Relaxed structures from a DFT study of an adatom of Na on free-standing monolayer 2H-MoSe2

They can include metastable forms and reference structures, such as a clean host or a free molecule. Learned potentials proposed many of the starting structures, and made any amorphous part.

A slab (Mo36NaSe72, net moment 1 μB), relaxed in rev-vdW-DF2:
109
Lattice="19.8217 0 0 -9.9108 17.1661 0 0 0 19" pbc="T T F"
Se 0.001 1.903 6.736
Se 3.308 1.91 6.72
Se 6.608 1.911 6.722
Se 9.911 1.909 6.714
Se 13.214 1.911 6.722
Se 16.515 1.91 6.72
Se -1.652 4.764 6.728
Se 1.652 4.764 6.729
Se 4.958 4.768 6.722
Se 8.26 4.769 6.715
Se 11.562 4.769 6.715
Se 14.864 4.768 6.722
Se -3.304 7.63 6.719
Se 0 7.629 6.717
Se 3.304 7.63 6.72
Se 6.608 7.629 6.714
Se 9.911 7.629 6.715
Se 13.213 7.629 6.714
Se -4.955 10.491 6.719
Se -1.652 10.491 6.717
Se 1.652 10.491 6.717
Se 4.955 10.49 6.72
Se 8.261 10.489 6.722
Se 11.56 10.489 6.722
Se 9.91 13.347 6.72
Se -6.611 13.354 6.728
Se -3.304 13.352 6.717
Se 0 13.352 6.717
Se 3.304 13.352 6.717
Se 6.611 13.354 6.729
Se -8.263 16.215 6.736
Se -4.959 16.215 6.728
Se -1.651 16.213 6.72
Se 1.651 16.213 6.72
Se 4.96 16.215 6.729
Se 8.263 16.215 6.736
Mo 0 0 8.414
Mo 3.308 0.018 8.403
Mo 6.611 0.002 8.393
Mo 9.911 0.006 8.39
Mo 13.211 0.002 8.393
Mo 16.515 0.019 8.403
Mo 1.67 2.856 8.403
Mo 4.955 2.861 8.397
Mo 8.266 2.864 8.39
Mo 11.556 2.864 8.39
Mo 14.868 2.861 8.396
Mo 18.152 2.856 8.402
Mo -3.307 5.725 8.393
Mo 0 5.729 8.397
Mo 3.307 5.725 8.393
Mo 6.613 5.727 8.39
Mo 9.911 5.722 8.388
Mo 13.209 5.727 8.39
Mo -1.648 8.584 8.391
Mo 1.648 8.584 8.391
Mo 4.96 8.58 8.39
Mo 8.258 8.577 8.39
Mo 11.564 8.577 8.39
Mo 14.861 8.58 8.39
Mo -6.607 11.441 8.393
Mo -3.301 11.448 8.391
Mo 0 11.444 8.39
Mo 3.301 11.447 8.391
Mo 6.606 11.44 8.393
Mo 9.911 11.446 8.397
Mo -4.949 14.302 8.397
Mo -1.653 14.302 8.391
Mo 1.653 14.302 8.391
Mo 4.95 14.302 8.397
Mo 8.273 14.293 8.403
Mo 11.549 14.292 8.402
Se 0 1.927 10.077
Se 3.317 1.915 10.085
Se 6.615 1.911 10.064
Se 9.911 1.909 10.066
Se 13.207 1.911 10.064
Se 16.506 1.915 10.085
Se -1.656 4.777 10.066
Se 1.656 4.777 10.066
Se 4.962 4.774 10.064
Se 8.262 4.77 10.063
Se 11.56 4.771 10.063
Se 14.86 4.774 10.064
Se -3.305 7.633 10.062
Se 0 7.635 10.068
Se 3.305 7.633 10.062
Se 6.609 7.629 10.066
Se 9.911 7.626 10.063
Se 13.213 7.629 10.066
Se -4.953 10.488 10.062
Se -1.651 10.492 10.064
Se 1.65 10.491 10.064
Se 4.953 10.488 10.062
Se 8.258 10.483 10.064
Se 11.564 10.483 10.064
Se -6.602 13.344 10.066
Se -3.299 13.349 10.068
Se 3.299 13.349 10.068
Se 6.602 13.344 10.066
Se 9.911 13.337 10.084
Se 0 13.35 10.064
Se -8.242 16.203 10.077
Se -4.946 16.212 10.066
Se -1.648 16.212 10.062
Se 1.648 16.212 10.062
Se 4.947 16.212 10.066
Se 8.242 16.203 10.077
Na 0 0 12.286
